Relaxed structures from a DFT study of interstitial H in amorphous In-Sn-Zn oxide (In:Sn:Zn = 3:1:2)

They can include metastable forms and reference structures, such as a clean host or a free molecule. Learned potentials proposed many of the starting structures, and made any amorphous part.

A periodic cell (HIn30O85Sn10Zn20, charge -1), relaxed in r2SCAN:
146
Lattice="12.2777 0 0 0 12.2777 0 0 0 12.2777" pbc="T T T"
In 11.834 10.235 0.054
O 4.177 12.17 0.065
O 10.644 2.62 0.247
Zn 2.441 6.034 0.229
O 4.385 6.392 0.246
Zn 5.699 7.863 0.278
O 7.846 1.484 0.448
O 8.82 4.556 0.384
Zn 5.404 4.792 0.473
O 2.279 4.199 0.607
O 4.406 9.395 0.551
O 1.71 10.611 0.791
O 11.163 12.114 0.782
O 4.731 3.081 1.05
O 1.622 7.504 1.202
O 9.69 7.043 1.309
Zn 7.552 12.011 1.266
O 11.885 5.014 1.483
Sn 11.82 7.098 1.451
O 6.934 8.629 1.502
In 9.004 8.979 1.621
O 2.514 1.172 1.679
In 9.083 2.591 1.751
O 11.542 9.11 1.855
In 0.266 1.57 2.11
O 6.36 5.088 2.154
In 8.405 5.733 2.208
O 8.799 10.942 2.32
In 2.914 3.467 2.442
Zn 4.2 0.548 2.478
O 6.025 12.025 2.472
Zn 5.915 3.099 2.596
In 5.467 9.86 2.59
Zn 10.578 11.757 2.655
Zn 2.722 7.429 2.869
In 1.847 10.601 2.934
O 10.502 1.498 3.028
O 9.602 4.215 3.102
O 0.418 12.053 3.106
O 3.325 5.493 3.19
O 7.499 2.382 3.274
O 0.976 3.101 3.39
Zn 5.385 6.218 3.399
O 4.546 8.049 3.351
O 3.768 11.136 3.442
O 11.821 6.774 3.459
O 4.325 2.382 3.583
In 11.603 4.659 3.597
O 9.38 8.494 3.748
O 1.555 8.742 3.854
Zn 6.731 0.658 4.14
In 11.499 8.781 4.09
O 7.711 5.99 4.227
O 6.59 9.704 4.432
O 10.798 10.803 4.449
Zn 7.867 3.977 4.555
In 8.619 10.367 4.579
O 8.328 0.059 4.983
In 9.867 1.393 5.122
Zn 3.111 5.796 5.1
Zn 0.052 11.876 5.058
O 5.059 6.422 5.444
In 8.725 7.341 5.41
O 1.633 10.918 5.378
O 12.258 4.561 5.542
In 5.363 8.478 5.505
O 5.437 0.621 5.625
O 6.109 3.934 5.635
In 3.594 11.768 5.557
In 4.498 2.591 5.714
In 1.154 2.85 5.702
O 8.948 3.061 5.789
O 11.879 1.293 5.882
O 2.676 1.394 5.948
Sn 1.823 8.96 5.997
O 2.975 4.131 6.055
O 1.98 6.939 6.122
O 12.101 8.715 6.135
O 3.778 9.661 6.054
O 8.862 9.27 6.373
Zn 0.05 6.312 6.48
O 10.38 6.775 6.54
Sn 6.102 5.464 6.916
H 7.033 1.949 7.249
O 7.597 6.779 7.183
O 9.615 0.888 7.451
In 10.525 9.014 7.606
Zn 5.828 0.513 7.695
O 5.343 8.341 7.655
O 4.062 11.796 7.743
Sn 8.517 2.715 7.774
O 10.034 4.084 7.839
O 4.555 2.254 7.911
In 11.619 0.576 7.96
O 1.308 2.982 7.98
In 2.493 4.826 8.018
O 2.122 9.206 8.035
O 1.267 12.181 8.195
In 2.732 1.27 8.272
O 7.093 4.324 8.339
O 4.566 5.469 8.271
In 9.54 6.082 8.327
Sn 4.065 9.846 8.338
Zn 8.826 11.52 8.258
O 0.631 5.719 8.402
O 11.262 10.788 8.4
O 7.296 0.198 8.884
In 11.783 3.873 8.922
In 6.998 8.427 9.006
O 10.943 7.619 9.122
O 8.683 9.718 9.065
O 5.755 10.274 9.345
In 0.951 10.454 9.317
In 5.346 3.437 9.395
O 11.557 1.867 9.613
O 8.413 2.695 9.881
O 3.255 4.201 10.035
O 8.346 6.845 9.956
Zn 0.455 7.074 10.002
O 10.157 4.889 10.238
In 4.412 6.297 10.302
O 3.139 10.282 10.28
O 9.554 0.072 10.627
O 2.767 1.483 10.583
O 5.815 1.775 10.562
In 8.067 4.715 10.628
O 5.7 7.88 10.591
Sn 7.683 1.001 10.714
O 2.425 7.016 10.705
O 0.33 4.232 10.848
Zn 8.765 10.517 10.849
O 5.994 4.787 10.896
Zn 9.973 7.685 10.86
O 0.563 9.041 10.876
O 0.477 11.803 10.977
Sn 1.937 3.194 11.235
In 5.161 10.652 11.265
Sn 11.212 1.007 11.38
O 11.554 6.688 11.732
O 7.148 11.369 11.672
In 2.51 8.89 11.852
O 9.856 9.361 11.911
Sn 10.926 4.619 12.048
Sn 2.167 0.14 12.123
Zn 4.867 1.653 12.146
O 0.758 1.754 12.275

A periodic cell (HIn30O85Sn10Zn20, charge -1), relaxed in HSE06:
146
Lattice="12.2777 0 0 0 12.2777 0 0 0 12.2777" pbc="T T T"
O 0.746 1.753 0.023
In 11.827 10.228 0.049
O 4.148 12.176 0.034
O 10.633 2.619 0.233
Zn 2.461 6.043 0.235
O 4.406 6.379 0.24
Zn 5.687 7.885 0.255
O 8.827 4.568 0.372
O 7.877 1.475 0.456
Zn 5.431 4.779 0.47
O 4.392 9.403 0.52
O 2.291 4.2 0.611
O 1.709 10.616 0.788
O 11.158 12.096 0.768
O 4.736 3.078 1.062
O 1.611 7.501 1.193
O 9.68 7.038 1.335
Zn 7.538 12.002 1.262
Sn 11.809 7.098 1.435
O 11.885 5.023 1.462
O 6.917 8.675 1.48
In 8.989 8.966 1.622
O 2.519 1.169 1.674
In 9.101 2.57 1.757
O 11.536 9.095 1.832
In 0.279 1.564 2.128
O 6.37 5.107 2.168
In 8.432 5.697 2.227
O 8.79 10.922 2.311
In 2.918 3.479 2.446
Zn 4.198 0.564 2.504
O 6.019 12.021 2.48
Zn 5.915 3.115 2.612
In 5.474 9.864 2.6
Zn 10.565 11.749 2.637
Zn 2.683 7.445 2.88
In 1.861 10.618 2.919
O 10.514 1.479 3.03
O 9.649 4.184 3.07
O 0.435 12.053 3.099
O 3.308 5.503 3.209
O 7.504 2.391 3.275
O 4.525 8.068 3.342
O 0.987 3.099 3.377
Zn 5.319 6.225 3.36
O 11.832 6.776 3.435
O 3.766 11.145 3.451
O 4.316 2.405 3.594
In 11.628 4.664 3.572
O 9.384 8.489 3.752
O 1.538 8.784 3.841
In 11.5 8.78 4.067
Zn 6.742 0.656 4.151
O 7.802 5.947 4.245
O 6.595 9.685 4.433
O 10.799 10.795 4.414
Zn 7.871 3.959 4.586
In 8.628 10.348 4.576
O 8.348 0.04 4.969
Zn 0.048 11.86 5.043
In 9.874 1.378 5.125
Zn 3.127 5.797 5.141
O 5.079 6.432 5.439
In 8.757 7.327 5.417
O 1.643 10.936 5.394
O 12.267 4.54 5.512
In 5.352 8.485 5.501
O 5.425 0.632 5.627
In 3.591 11.771 5.566
In 4.49 2.595 5.727
In 1.145 2.839 5.717
O 6.091 3.938 5.651
O 8.965 3.034 5.801
O 11.873 1.272 5.893
O 2.676 1.404 5.955
Sn 1.809 8.984 5.987
O 3.77 9.66 6.043
O 2.965 4.131 6.086
O 1.952 6.976 6.071
O 12.093 8.763 6.106
O 8.895 9.256 6.365
Zn 0.07 6.278 6.477
O 10.406 6.769 6.549
Sn 6.104 5.468 6.919
O 7.599 6.77 7.164
H 7.04 1.978 7.258
O 9.615 0.883 7.469
O 5.354 8.374 7.642
In 10.552 9.019 7.593
Zn 5.811 0.513 7.706
O 4.053 11.789 7.74
Sn 8.528 2.71 7.782
O 4.538 2.256 7.93
O 10.032 4.083 7.857
In 11.612 0.562 7.976
O 1.296 2.965 7.986
O 2.122 9.224 8.017
In 2.501 4.775 8.058
O 1.261 12.198 8.227
In 2.724 1.27 8.272
O 7.089 4.326 8.331
O 4.566 5.468 8.272
In 9.554 6.085 8.321
Sn 4.056 9.846 8.332
Zn 8.796 11.53 8.273
O 0.651 5.689 8.404
O 11.287 10.775 8.404
O 7.276 0.214 8.903
In 11.775 3.859 8.938
In 6.992 8.434 9.003
O 10.952 7.625 9.106
O 8.658 9.728 9.071
In 0.966 10.461 9.324
In 5.376 3.439 9.385
O 5.726 10.258 9.36
O 11.546 1.855 9.621
O 8.401 2.703 9.877
O 8.358 6.836 9.928
Zn 0.459 7.067 10.002
O 3.254 4.194 10.05
O 10.163 4.885 10.242
In 4.419 6.283 10.306
O 3.128 10.265 10.258
O 9.545 0.085 10.64
O 2.748 1.5 10.613
O 5.83 1.806 10.58
In 8.078 4.723 10.62
O 5.722 7.84 10.569
Sn 7.683 1.015 10.726
O 2.441 7.021 10.708
Zn 9.977 7.694 10.84
O 0.322 4.214 10.856
O 6.009 4.782 10.888
O 0.564 9.052 10.878
Zn 8.753 10.529 10.86
O 0.481 11.809 10.989
Sn 1.928 3.199 11.255
In 5.141 10.675 11.259
Sn 11.209 1.006 11.389
O 11.537 6.686 11.73
O 7.125 11.392 11.663
In 2.503 8.896 11.841
O 9.842 9.359 11.912
Sn 10.914 4.613 12.049
Sn 2.145 0.146 12.136
Zn 4.817 1.667 12.12

A periodic cell (HIn30O85Sn10Zn20, charge -1), relaxed in r2SCAN:
146
Lattice="12.2777 0 0 0 12.2777 0 0 0 12.2777" pbc="T T T"
O 4.41 6.422 0.027
In 11.833 10.25 0.085
O 4.271 12.162 0.122
O 10.692 2.581 0.269
O 8.912 4.508 0.389
Zn 5.395 4.844 0.38
O 7.853 1.493 0.475
O 2.331 4.172 0.532
O 4.154 9.421 0.721
Zn 5.454 7.87 0.761
O 1.663 10.627 0.81
O 11.207 12.154 0.853
O 4.809 3.106 0.977
O 1.648 7.36 1.091
O 9.672 7.064 1.24
Zn 7.615 11.944 1.246
O 11.882 4.977 1.44
Sn 11.86 7.054 1.383
O 6.908 9.043 1.39
In 8.989 8.999 1.568
O 2.564 1.125 1.659
In 9.154 2.536 1.782
O 11.618 9.057 1.844
In 0.367 1.444 2.108
O 6.407 5.132 2.062
In 8.483 5.668 2.158
In 2.954 3.419 2.386
O 8.902 10.957 2.371
Zn 4.249 0.494 2.471
O 6.103 11.958 2.486
Zn 5.913 3.21 2.596
Zn 2.852 7.268 2.703
Zn 10.691 11.731 2.745
O 4.741 7.821 2.817
In 5.532 9.819 2.864
In 1.962 10.501 2.93
O 10.501 1.446 3.132
O 7.511 2.398 3.215
O 9.634 4.175 3.167
O 3.315 5.383 3.19
O 0.512 11.956 3.166
O 1 3.04 3.347
O 11.866 6.729 3.394
O 4.385 2.315 3.544
In 11.684 4.613 3.533
O 3.858 11.094 3.521
Zn 5.676 6.289 3.57
O 9.459 8.431 3.703
O 1.784 8.605 3.829
Zn 6.787 0.728 4.016
In 11.603 8.723 4.032
O 7.71 5.945 4.166
Zn 7.856 3.954 4.537
O 6.754 9.354 4.529
In 8.716 10.296 4.514
O 10.893 10.717 4.519
Zn 3.215 5.736 5.069
Zn 0.195 11.826 5.134
O 8.278 12.241 5.098
In 9.876 1.418 5.222
In 8.742 7.297 5.349
O 5.938 4.021 5.401
O 1.753 10.77 5.386
O 12.254 4.53 5.501
O 5.045 6.641 5.502
O 5.565 0.546 5.586
In 3.69 11.688 5.63
In 4.522 2.492 5.739
In 1.169 2.819 5.662
O 11.918 1.237 5.862
O 2.694 1.326 5.89
O 8.439 2.766 5.865
O 12.267 8.506 6.049
Sn 2.024 8.823 5.999
O 3.019 4.085 6.08
O 2.109 6.808 6.233
In 5.807 8.539 6.24
O 3.985 9.576 6.225
Zn 0.082 6.267 6.438
O 9.033 9.213 6.351
O 10.353 6.734 6.543
Sn 6.033 5.406 6.828
Zn 7.153 12.136 6.751
O 7.357 6.914 6.978
H 7.84 9.836 6.952
O 6.923 10.193 7.236
O 9.655 1.058 7.361
In 10.742 8.921 7.46
O 9.96 4.073 7.747
O 3.873 11.843 7.794
Sn 8.481 2.648 7.891
O 1.25 3.016 7.892
In 11.43 0.416 8.036
O 4.47 2.222 7.971
In 2.476 4.9 8.003
O 6.985 4.117 8.141
O 2.079 9.204 8.05
In 2.542 1.301 8.195
O 1.116 12.139 8.154
O 4.597 5.5 8.291
O 7.259 0.928 8.389
O 0.563 5.718 8.388
In 9.574 6.082 8.372
O 5.138 8.319 8.408
O 11.192 10.621 8.514
Sn 3.913 9.975 8.564
Zn 5.38 0.48 8.81
In 11.745 3.817 8.852
O 10.905 7.652 9.119
In 0.876 10.415 9.347
In 5.22 3.541 9.396
In 7.069 9.113 9.354
O 5.524 10.851 9.539
O 11.554 1.83 9.609
O 3.172 4.104 9.943
O 8.446 2.764 9.979
O 8.361 6.767 9.973
Zn 0.454 7.082 9.956
In 4.695 6.798 10.124
O 10.2 4.815 10.183
O 2.942 10.401 10.388
O 2.769 1.373 10.514
O 5.825 1.706 10.477
O 2.53 7.091 10.527
O 9.585 0.089 10.612
Zn 8.89 10.511 10.598
Sn 7.776 1.044 10.748
In 8.102 4.76 10.71
O 0.358 4.155 10.793
O 6.025 4.907 10.785
Zn 9.95 7.685 10.888
O 0.514 8.98 10.915
O 5.808 8.398 10.984
O 0.425 11.764 10.982
Sn 1.96 3.104 11.199
Sn 11.27 0.993 11.396
In 5.303 10.485 11.601
O 7.236 11.454 11.605
O 11.546 6.633 11.678
In 2.444 8.857 11.874
O 9.879 9.422 11.878
Sn 2.255 0.039 12.047
Sn 10.995 4.552 11.984
Zn 5.01 1.609 12.183
Zn 2.502 5.967 12.209
O 0.822 1.689 12.258

A periodic cell (HIn30O85Sn10Zn20, charge -1), relaxed in HSE06:
146
Lattice="12.2777 0 0 0 12.2777 0 0 0 12.2777" pbc="T T T"
O 0.794 1.707 0.029
In 11.825 10.239 0.095
O 4.224 12.135 0.183
O 10.673 2.587 0.267
Zn 5.403 4.817 0.349
O 8.921 4.53 0.372
O 7.92 1.478 0.555
O 2.33 4.191 0.563
Zn 5.457 7.886 0.732
O 4.148 9.409 0.682
O 1.653 10.607 0.834
O 4.782 3.067 0.906
O 11.198 12.131 0.85
O 1.642 7.366 1.09
O 9.677 7.05 1.283
Zn 7.605 11.91 1.267
O 11.886 4.983 1.436
Sn 11.857 7.051 1.38
O 6.921 9.015 1.41
In 8.992 8.973 1.582
O 2.53 1.109 1.698
In 9.197 2.535 1.826
O 11.605 9.04 1.839
O 6.41 5.103 2.043
In 0.371 1.456 2.161
In 8.477 5.645 2.159
Zn 4.264 0.472 2.428
In 2.97 3.449 2.404
O 8.907 10.921 2.379
Zn 5.933 3.134 2.476
O 6.11 11.929 2.506
Zn 2.843 7.288 2.714
Zn 10.683 11.721 2.741
O 4.739 7.825 2.804
In 5.547 9.801 2.867
In 1.96 10.507 2.941
O 9.663 4.178 3.144
O 10.531 1.442 3.154
O 7.515 2.41 3.217
O 3.321 5.399 3.215
O 0.507 11.947 3.159
O 1.016 3.059 3.355
O 11.887 6.731 3.382
O 4.393 2.331 3.508
In 11.693 4.631 3.526
Zn 5.643 6.258 3.548
O 3.857 11.078 3.504
O 9.458 8.413 3.73
O 1.768 8.63 3.832
Zn 6.804 0.728 4.003
In 11.591 8.709 4.028
O 7.716 5.933 4.16
Zn 7.812 3.945 4.547
O 6.752 9.362 4.534
In 8.723 10.278 4.522
O 10.891 10.701 4.504
Zn 3.204 5.744 5.106
Zn 0.179 11.808 5.118
O 8.307 12.238 5.072
In 9.895 1.416 5.247
O 5.926 4.02 5.439
In 8.738 7.28 5.365
O 1.762 10.789 5.393
O 5.541 0.559 5.54
O 12.252 4.522 5.486
O 5.029 6.631 5.499
In 3.7 11.683 5.601
In 4.518 2.498 5.707
In 1.16 2.824 5.664
O 11.936 1.224 5.866
O 2.702 1.339 5.87
O 8.494 2.79 5.859
O 12.248 8.539 6.038
Sn 2.002 8.845 5.992
O 3.002 4.083 6.105
O 2.073 6.846 6.209
In 5.792 8.534 6.222
O 3.975 9.572 6.203
Zn 0.093 6.253 6.445
O 9.038 9.205 6.36
O 10.348 6.722 6.553
Zn 7.143 12.136 6.688
Sn 6.017 5.421 6.835
O 7.306 6.944 6.937
H 7.822 9.837 6.943
O 6.912 10.199 7.204
O 9.697 1.083 7.375
In 10.746 8.936 7.46
O 9.97 4.051 7.784
O 3.89 11.846 7.758
Sn 8.471 2.64 7.88
O 1.239 2.986 7.896
O 4.453 2.242 7.97
In 2.476 4.839 8.043
O 2.07 9.246 8.026
In 11.456 0.427 8.054
In 2.572 1.306 8.127
O 6.987 4.133 8.121
O 7.231 0.991 8.243
O 1.143 12.19 8.247
O 4.588 5.507 8.304
O 0.577 5.675 8.394
In 9.651 6.06 8.395
O 5.125 8.346 8.391
Sn 3.909 9.985 8.532
O 11.254 10.633 8.483
Zn 5.421 0.492 8.772
In 11.748 3.78 8.882
O 10.941 7.663 9.106
In 7.044 9.178 9.335
In 5.249 3.551 9.375
In 0.904 10.433 9.371
O 5.51 10.875 9.518
O 11.556 1.809 9.647
O 8.411 2.751 9.973
O 3.172 4.06 9.954
O 8.413 6.729 9.953
Zn 0.467 7.074 9.962
In 4.69 6.826 10.113
O 10.225 4.782 10.194
O 5.861 1.698 10.447
O 2.972 10.348 10.354
O 2.528 7.092 10.533
Zn 8.853 10.53 10.64
O 9.56 0.112 10.662
O 2.863 1.411 10.705
In 8.122 4.756 10.697
O 0.358 4.142 10.815
O 6.053 4.89 10.765
Sn 7.782 1.087 10.868
Zn 9.956 7.699 10.87
O 0.517 9.003 10.925
O 5.795 8.419 10.952
O 0.453 11.777 11.024
Sn 1.952 3.119 11.25
Sn 11.266 0.991 11.43
In 5.247 10.51 11.565
O 7.19 11.489 11.622
O 11.537 6.634 11.685
In 2.438 8.859 11.867
O 9.871 9.418 11.887
Zn 4.743 1.626 11.973
Sn 10.988 4.552 11.999
Sn 2.202 0.056 12.15
Zn 2.528 5.986 12.23
O 4.439 6.412 12.27

A periodic cell (In30O85Sn10Zn20), relaxed in r2SCAN:
145
Lattice="12.2777 0 0 0 12.2777 0 0 0 12.2777" pbc="T T T"
O 0.75 1.69 0.035
O 4.407 6.402 0.021
In 11.878 10.211 0.091
O 4.376 12.064 0.062
O 10.577 2.594 0.191
O 8.856 4.579 0.323
Zn 5.445 4.838 0.358
O 7.789 1.531 0.469
O 4.17 9.324 0.549
O 2.282 4.172 0.566
O 10.87 11.978 0.656
Zn 5.441 7.822 0.816
O 1.672 10.567 0.812
O 4.812 3.117 0.944
O 1.641 7.346 1.093
O 9.66 7.051 1.251
O 6.86 9.133 1.298
Zn 7.58 12.031 1.314
O 11.831 4.956 1.435
Sn 11.85 7.034 1.387
O 2.624 1.028 1.548
In 8.946 8.969 1.598
In 9.142 2.511 1.783
O 11.605 9.037 1.831
In 0.558 1.498 2.136
O 6.405 5.11 2.071
In 8.466 5.659 2.168
In 3.027 3.556 2.407
O 8.86 10.948 2.373
Zn 4.261 0.516 2.501
Zn 5.954 3.116 2.537
Zn 10.679 11.75 2.648
O 6.106 11.993 2.553
Zn 2.866 7.33 2.699
O 4.777 7.864 2.796
In 5.548 9.868 2.87
In 1.945 10.503 2.934
O 10.507 1.435 3.098
O 9.603 4.153 3.144
O 0.469 11.966 3.071
O 3.422 5.478 3.213
O 7.515 2.333 3.262
O 1.075 3.099 3.356
O 11.87 6.718 3.395
O 4.353 2.358 3.508
In 11.648 4.607 3.528
O 3.844 11.083 3.484
Zn 5.62 6.253 3.574
O 9.43 8.413 3.669
O 1.795 8.605 3.826
In 11.574 8.713 4.019
Zn 6.77 0.679 4.189
O 7.697 5.94 4.203
O 10.905 10.726 4.448
Zn 7.808 3.935 4.549
O 6.759 9.425 4.53
In 8.739 10.286 4.523
Zn 3.236 5.785 5.105
Zn 0.167 11.846 5.084
In 9.836 1.38 5.177
O 8.267 12.172 5.237
O 1.734 10.792 5.329
O 5.92 4.045 5.409
In 8.73 7.305 5.362
O 5.422 0.609 5.545
O 12.23 4.515 5.487
O 5.061 6.702 5.511
In 3.671 11.713 5.615
In 4.484 2.508 5.725
In 1.154 2.829 5.664
O 11.856 1.235 5.86
O 2.631 1.34 5.887
O 8.471 2.767 5.872
O 0.01 8.506 6.013
Sn 2.037 8.848 5.992
O 3.005 4.11 6.062
O 2.104 6.83 6.245
In 5.841 8.645 6.228
O 3.985 9.607 6.216
O 9.134 9.172 6.284
Zn 0.117 6.265 6.39
O 10.376 6.664 6.467
Sn 6.009 5.438 6.827
O 7.29 7.002 7.062
Zn 7.843 11.742 7.195
O 9.544 0.905 7.363
In 10.794 8.942 7.413
O 6.975 9.993 7.554
O 10.006 3.996 7.759
O 3.834 11.849 7.788
Sn 8.469 2.633 7.885
O 1.263 3.014 7.887
In 11.404 0.426 8.012
O 4.456 2.219 7.968
In 2.475 4.876 8.009
O 2.054 9.246 8.043
O 7.001 4.144 8.124
O 1.083 12.146 8.131
In 2.53 1.29 8.195
O 4.576 5.451 8.294
In 9.691 6.05 8.304
O 0.556 5.696 8.374
O 4.914 8.22 8.435
O 7.293 0.852 8.524
O 11.14 10.635 8.517
Sn 3.888 10.005 8.598
Zn 5.394 0.435 8.708
In 11.781 3.795 8.848
O 10.96 7.656 9.056
In 7 8.561 9.067
In 0.828 10.437 9.337
In 5.186 3.537 9.396
O 11.582 1.823 9.585
O 5.445 10.857 9.59
O 8.368 6.97 9.76
Zn 0.481 7.063 9.923
O 8.432 2.838 9.953
O 3.132 4.099 9.991
In 4.627 6.766 10.141
O 10.131 4.967 10.164
O 2.815 10.48 10.4
O 9.566 0.252 10.496
O 2.735 1.37 10.543
O 5.783 1.763 10.486
O 2.497 7.063 10.529
In 8.068 4.838 10.632
Sn 7.717 1.129 10.711
O 6.02 4.963 10.743
O 0.295 4.129 10.809
Zn 10.041 7.672 10.82
O 6.024 8.285 10.902
O 0.477 8.96 10.888
O 0.423 11.769 11.008
Sn 1.912 3.079 11.245
Zn 9.13 10.88 11.257
Sn 11.278 1.014 11.392
In 5.492 10.367 11.597
O 7.321 11.482 11.605
O 11.552 6.625 11.675
In 2.412 8.835 11.838
O 9.843 9.313 11.865
Sn 10.922 4.564 11.975
Sn 2.36 12.176 11.96
Zn 4.952 1.57 12.188
Zn 2.487 5.955 12.225
